Relaxed structures: In0.3125Al0.6875N/GaN on In0.3125Al0.6875N(0001)

Each layer is strained to the substrate's lattice, and an alloy is one quasirandom cell.

A superlattice of the two layers (Al15Ga24In9N48), relaxed in r2SCAN:
96
Lattice="6.48 0 0 -3.24 5.6118 0 0 0 31.0894" pbc="T T T"
N -0.016 3.741 0.493
N 1.751 0.998 0.585
N 4.728 1.016 0.635
N 3.252 3.586 0.567
Al 3.217 1.884 1.282
In 1.628 4.652 1.319
In 0.021 1.876 1.358
In -1.63 4.671 1.368
N 3.097 1.959 3.221
N 0.13 1.951 3.523
N 1.622 4.515 3.459
N -1.627 4.666 3.535
Al 1.66 0.945 4.006
In 4.803 0.942 3.994
Al 3.223 3.712 4.035
Al 0.011 3.761 4.072
N 1.787 0.865 5.886
N 0.012 3.889 5.947
N 3.243 3.72 5.964
N 4.734 0.858 6.106
Al -1.605 4.686 6.534
In 0.043 1.863 6.571
Al 3.236 1.861 6.597
Al 1.62 4.666 6.597
N -1.636 4.687 8.449
N 3.218 1.873 8.474
N 1.625 4.667 8.5
N -0.003 1.855 8.694
Al 3.241 3.723 9.045
Al -0.015 3.76 9.049
Al 1.645 0.929 9.099
Al 4.815 0.936 9.091
N 3.251 3.595 10.923
N -0.027 3.783 10.874
N 1.759 0.99 10.961
N 4.706 1.008 10.986
In 0.007 1.885 11.672
Al 3.213 1.889 11.659
In 1.629 4.659 11.712
In -1.641 4.68 11.774
N 3.097 1.965 13.607
N 0.124 1.961 13.829
N 1.613 4.533 13.852
N -1.625 4.684 13.933
Al 1.631 0.975 14.383
In 4.822 0.968 14.383
Al 0.009 3.739 14.44
Al 3.221 3.721 14.396
N 1.639 0.951 16.29
N 0.003 3.742 16.327
N 3.241 3.723 16.297
N 4.86 0.94 16.502
Ga -1.621 4.683 16.92
Ga 0.026 1.881 16.972
Ga 3.227 1.881 16.998
Ga 1.626 4.655 16.97
N 0.016 1.876 18.919
N 3.232 1.878 18.935
N -1.621 4.681 18.885
N 1.626 4.665 18.918
Ga 1.621 0.931 19.529
Ga 4.866 0.934 19.498
Ga -0.001 3.745 19.514
Ga 3.246 3.747 19.527
N 1.621 0.932 21.474
N 4.863 0.935 21.456
N -0.001 3.744 21.464
N 3.245 3.744 21.473
Ga -0.001 1.872 22.067
Ga 3.245 1.87 22.067
Ga -1.616 4.676 22.078
Ga 1.62 4.678 22.067
N 0 1.873 24.017
N 3.242 1.87 24.017
N -1.617 4.675 24.026
N 1.619 4.675 24.017
Ga 1.619 0.936 24.617
Ga 4.863 0.934 24.618
Ga 0.003 3.74 24.631
Ga 3.239 3.741 24.619
N 1.618 0.935 26.566
N 4.863 0.933 26.566
N 0.002 3.739 26.586
N 3.238 3.741 26.568
Ga -0.001 1.86 27.183
Ga 3.242 1.867 27.159
Ga -1.626 4.68 27.171
Ga 1.626 4.682 27.185
N -0.003 1.853 29.139
N 3.242 1.865 29.098
N -1.631 4.683 29.121
N 1.63 4.686 29.142
Ga 1.637 0.939 29.734
Ga -0.007 3.74 29.687
Ga 3.246 3.72 29.724
Ga 4.841 0.948 29.758

A superlattice of the two layers (Al17Ga24In7N48), relaxed in r2SCAN:
96
Lattice="6.48 0 0 -3.24 5.6118 0 0 0 31.0894" pbc="T T T"
N 0.135 1.946 0.733
N 3.109 1.956 0.686
N 1.63 4.514 0.687
N -1.625 4.668 0.755
Al 1.644 0.933 1.307
In 4.844 0.92 1.301
Al 3.228 3.732 1.34
Al 0.015 3.757 1.316
N 1.758 0.857 3.199
N 0.008 3.889 3.217
N 3.237 3.737 3.28
N 4.733 0.855 3.423
In 0.032 1.874 3.905
Al 3.225 1.858 3.898
Al -1.607 4.684 3.856
Al 1.611 4.666 3.918
N 3.215 1.867 5.797
N -1.631 4.679 5.786
N 1.616 4.661 5.834
N -0.005 1.853 6.035
Al 1.642 0.926 6.444
Al 4.813 0.933 6.435
Al 3.238 3.717 6.38
Al -0.016 3.753 6.408
N -0.025 3.772 8.244
N 1.755 0.988 8.322
N 4.712 1.007 8.346
N 3.251 3.589 8.268
Al 3.216 1.887 9.022
In 0.01 1.881 9.072
In -1.646 4.672 9.138
In 1.635 4.654 9.079
N 3.104 1.969 10.984
N 1.628 4.527 11.228
N 0.131 1.959 11.264
N -1.627 4.676 11.309
Al 1.66 0.96 11.779
In 4.809 0.955 11.779
Al 3.226 3.718 11.815
Al 0.015 3.765 11.837
N 1.785 0.879 13.679
N 0.015 3.896 13.72
N 3.247 3.726 13.759
N 4.737 0.868 13.904
Al -1.596 4.692 14.324
In 0.043 1.882 14.387
Al 3.238 1.869 14.407
Al 1.618 4.669 14.385
N 3.226 1.878 16.31
N -1.619 4.685 16.258
N 1.622 4.663 16.297
N 0.005 1.873 16.509
Ga 3.246 3.748 16.939
Ga 1.638 0.921 16.99
Ga 4.839 0.922 16.963
Ga -0.004 3.768 16.978
N 1.632 0.927 18.944
N 4.849 0.929 18.928
N 3.245 3.745 18.91
N -0.002 3.758 18.937
Ga -0.002 1.872 19.521
Ga 3.243 1.875 19.546
Ga 1.624 4.678 19.546
Ga -1.621 4.676 19.558
N 0.001 1.872 21.492
N 3.242 1.875 21.506
N -1.621 4.676 21.515
N 1.624 4.676 21.506
Ga 1.619 0.94 22.116
Ga 4.863 0.937 22.116
Ga 0.003 3.739 22.117
Ga 3.24 3.741 22.127
N 1.621 0.938 24.078
N 4.862 0.936 24.077
N 0.004 3.739 24.079
N 3.239 3.74 24.086
Ga 0 1.869 24.695
Ga 3.243 1.868 24.695
Ga -1.617 4.678 24.683
Ga 1.62 4.68 24.695
N -1.616 4.677 26.64
N -0.001 1.868 26.657
N 3.245 1.866 26.658
N 1.62 4.68 26.658
Ga 1.62 0.93 27.261
Ga 4.863 0.935 27.289
Ga -0.003 3.742 27.26
Ga 3.247 3.743 27.252
N 1.62 0.924 29.22
N -0.007 3.742 29.218
N 3.251 3.745 29.203
N 4.865 0.935 29.271
Ga 3.219 1.889 29.83
Ga 1.627 4.645 29.83
Ga 0.026 1.884 29.852
Ga -1.623 4.671 29.86
